Relaxed structures from a DFT study of gaseous As(SiH3); name: (silyl)arsenic

They can include metastable forms and fragments. An ion may have rearranged or come apart. Learned potentials proposed many of the starting structures.

The neutral form of As(SiH3) (1 As, 3 H and 1 Si atoms, triplet), relaxed in ωB97X-D3(BJ):
5
pbc="F F F"
As 0.796 -0.391 1.989
Si -0.059 0.029 -0.147
H -0.387 1.47 -0.293
H 0.942 -0.34 -1.18
H -1.292 -0.768 -0.37

The cation of As(SiH3) (1 As, 3 H and 1 Si atoms, charge +1, doublet), relaxed in ωB97X-D3(BJ):
5
pbc="F F F"
As 1.342 -0.827 0.963
Si -0.505 0.133 0.131
H -0.673 1.597 0.135
H 1.308 -0.264 -0.557
H -1.471 -0.64 -0.671

The anion of As(SiH3) (1 As, 3 H and 1 Si atoms, charge -1, doublet), relaxed in ωB97X-D3(BJ):
5
pbc="F F F"
As 0.783 -0.441 2.029
Si -0.003 0.028 -0.059
H -0.383 1.454 -0.379
H 0.874 -0.311 -1.241
H -1.271 -0.73 -0.351
